Relaxed surfaces of Ru3Si (Fm-3m)

Miller indices refer to the conventional cell with roughly a = 6.0 Å. A slab's termination, or an adsorbate's site, needn't be the most stable one. Unless it was free, the lattice is the bulk crystal's, which may come from another functional.

A (111) slab (9 Ru and 3 Si atoms, net moment 2.1 μB), relaxed in r2SCAN with the first 4 atoms held:
12
Lattice="4.2469 0 0 -2.1234 3.6779 0 0 0 23.9558" pbc="T T F"
Si 2.123 1.226 10.678
Ru 0 0 11.544
Ru 0 2.452 12.411
Ru 2.123 1.226 13.278
Si 0 2.452 7.561
Ru 2.123 1.226 8.32
Ru 0 0 8.358
Ru 0 2.452 9.903
Si 0 0 14.011
Ru 0 2.452 14.907
Ru 2.123 1.226 15.937
Ru 0 0 16.349

A (111) slab (18 Ru and 6 Si atoms, net moment 10.3 μB), relaxed in r2SCAN with the first 10 atoms held:
24
Lattice="4.2469 0 0 0 7.3558 0 0 0 24.8226" pbc="T T F"
Si 2.123 1.226 10.678
Si 0 4.904 10.678
Ru 0 0 11.544
Ru 2.123 3.678 11.544
Ru 0 2.452 12.411
Ru 2.123 6.13 12.411
Ru 2.123 1.226 13.278
Ru 0 4.904 13.278
Si 0 0 14.145
Si 2.123 3.678 14.145
Si 0 2.414 7.594
Ru 2.123 1.202 8.328
Ru 0 4.923 8.352
Ru 2.123 3.669 8.736
Ru 0 7.341 8.78
Ru 2.123 6.137 9.871
Ru 0 2.441 9.971
Ru 0 2.463 14.851
Ru 2.123 6.123 14.952
Ru 0 4.919 16.043
Ru 2.123 1.235 16.087
Ru 2.123 3.702 16.494
Ru 0 7.336 16.471
Si 0 2.49 17.229

A (221) slab (33 Ru and 11 Si atoms, net moment 17.1 μB), relaxed in r2SCAN with the first 18 atoms held:
44
Lattice="4.2469 0 0 0 12.7406 0 0 0 25.4309" pbc="T T F"
Si 0 4.247 10.713
Ru 2.123 10.617 10.713
Ru 2.123 2.831 11.214
Ru 0 9.202 11.214
Ru 0 1.416 11.714
Si 2.123 7.786 11.714
Ru 2.123 0 12.215
Ru 0 6.37 12.215
Ru 2.123 4.955 12.715
Si 0 11.325 12.715
Ru 0 3.539 13.216
Ru 2.123 9.909 13.216
Si 2.123 2.123 13.716
Ru 0 8.494 13.716
Ru 0 0.708 14.217
Ru 2.123 7.078 14.217
Si 0 5.662 14.717
Ru 2.123 12.033 14.717
Ru 2.123 1.286 7.588
Ru 0 12.687 7.739
Si 2.123 6.154 8.031
Ru 0 4.754 8.443
Ru 2.123 11.316 8.393
Ru 2.123 3.553 8.587
Si 0 9.937 8.76
Ru 0 7.181 9.134
Ru 0 1.997 9.282
Ru 2.123 8.507 9.332
Si 2.123 0.664 9.825
Ru 2.123 5.729 10.339
Ru 0 12.013 10.309
Ru 2.123 4.181 15.092
Ru 0 10.637 15.122
Si 2.123 9.245 15.606
Ru 2.123 1.403 16.099
Ru 0 7.913 16.148
Ru 0 2.728 16.297
Si 0 12.713 16.671
Ru 2.123 6.356 16.844
Ru 0 5.155 16.988
Ru 2.123 11.334 17.038
Si 2.123 3.756 17.399
Ru 0 9.963 17.692
Ru 2.123 8.623 17.843

A (210) slab (48 Ru and 16 Si atoms, net moment 10.9 μB), relaxed in r2SCAN with the first 20 atoms held:
64
Lattice="7.3558 0 0 -2.4519 10.9653 0 0 0 25.1638" pbc="T T F"
Ru 2.452 0.548 11.239
Ru 3.678 3.29 11.239
Ru 4.904 6.031 11.239
Ru -1.226 8.772 11.239
Si 0 0 11.91
Ru 1.226 2.741 11.91
Si 2.452 5.483 11.91
Ru 3.678 8.224 11.91
Ru 6.13 2.193 12.582
Ru 0 4.934 12.582
Ru 1.226 7.676 12.582
Ru 2.452 10.417 12.582
Si 3.678 1.645 13.253
Ru 4.904 4.386 13.253
Si -1.226 7.127 13.253
Ru 0 9.869 13.253
Ru 1.226 1.097 13.925
Ru 2.452 3.838 13.925
Ru 3.678 6.579 13.925
Ru 4.904 9.321 13.925
Ru 4.157 10.494 7.65
Ru 2.113 3.936 7.756
Si 5.577 1.611 7.943
Ru 3.531 6.125 7.968
Ru 2.843 8.452 7.961
Si 0.906 6.046 8.051
Ru -0.247 3.482 8.201
Ru 1.464 10.633 8.647
Ru 4.384 3.528 8.686
Ru 5.871 5.643 8.667
Ru 0.23 8.275 8.747
Ru -1.176 10.385 8.908
Si 2.391 1.709 8.993
Si 5.102 8.057 8.982
Ru 0.024 1.522 9.971
Ru 1.376 4.352 10.077
Ru 2.473 7.005 10.073
Ru 3.693 10.004 10.055
Ru 4.839 1.403 10.213
Ru 0.01 6.44 10.468
Si 6.238 3.854 10.591
Si 1.303 9.264 10.685
Si 2.375 8.829 14.478
Si -0.108 3.273 14.573
Ru 6.12 0.688 14.696
Ru 1.291 5.725 14.951
Ru 3.657 0.123 15.091
Ru 4.753 2.775 15.087
Ru -0.015 8.089 15.109
Ru -1.25 5.605 15.193
Si 3.739 5.418 16.171
Si -1.424 10.036 16.182
Ru 4.854 7.708 16.256
Ru 3.447 9.818 16.417
Ru 0.258 1.484 16.497
Ru 1.745 3.599 16.478
Ru 2.214 7.46 16.517
Ru 6.377 3.645 16.963
Si 5.224 1.081 17.113
Ru 2.599 1.002 17.196
Si 0.553 5.516 17.221
Ru 0.835 9.641 17.203
Ru 4.017 3.192 17.408
Ru -0.479 7.599 17.514

A (331) slab (24 Ru and 8 Si atoms, net moment 13.6 μB), relaxed in r2SCAN with the first 12 atoms held:
32
Lattice="4.2469 0 0 2.1234 9.2558 0 0 0 25.0984" pbc="T T F"
Ru 4.247 6.82 10.655
Ru 2.123 5.359 10.999
Si 4.247 3.897 11.344
Ru 2.123 2.436 11.688
Ru 4.247 0.974 12.033
Ru 4.247 8.769 12.377
Si 2.123 7.307 12.721
Ru 4.247 5.846 13.066
Ru 2.123 4.384 13.41
Ru 4.247 2.923 13.755
Si 2.123 1.461 14.099
Ru 0 0 14.444
Si 4.247 2.504 7.427
Ru 2.123 1.301 7.791
Ru 2.123 9.181 7.885
Ru 4.247 7.8 8.434
Si 2.123 6.405 8.63
Ru 2.123 3.606 8.762
Ru 4.247 4.855 9.038
Ru 4.247 1.928 9.719
Si 2.123 0.518 10.03
Ru 2.123 8.346 10.354
Ru 4.247 7.863 14.853
Ru 2.123 6.368 15.025
Si 4.247 4.966 15.355
Ru 2.123 3.499 15.764
Ru 2.123 0.645 16.371
Ru 4.247 1.954 16.415
Si 2.123 8.365 16.826
Ru 4.247 6.982 17.052
Ru 4.247 4.159 17.51
Ru 2.123 5.453 17.496
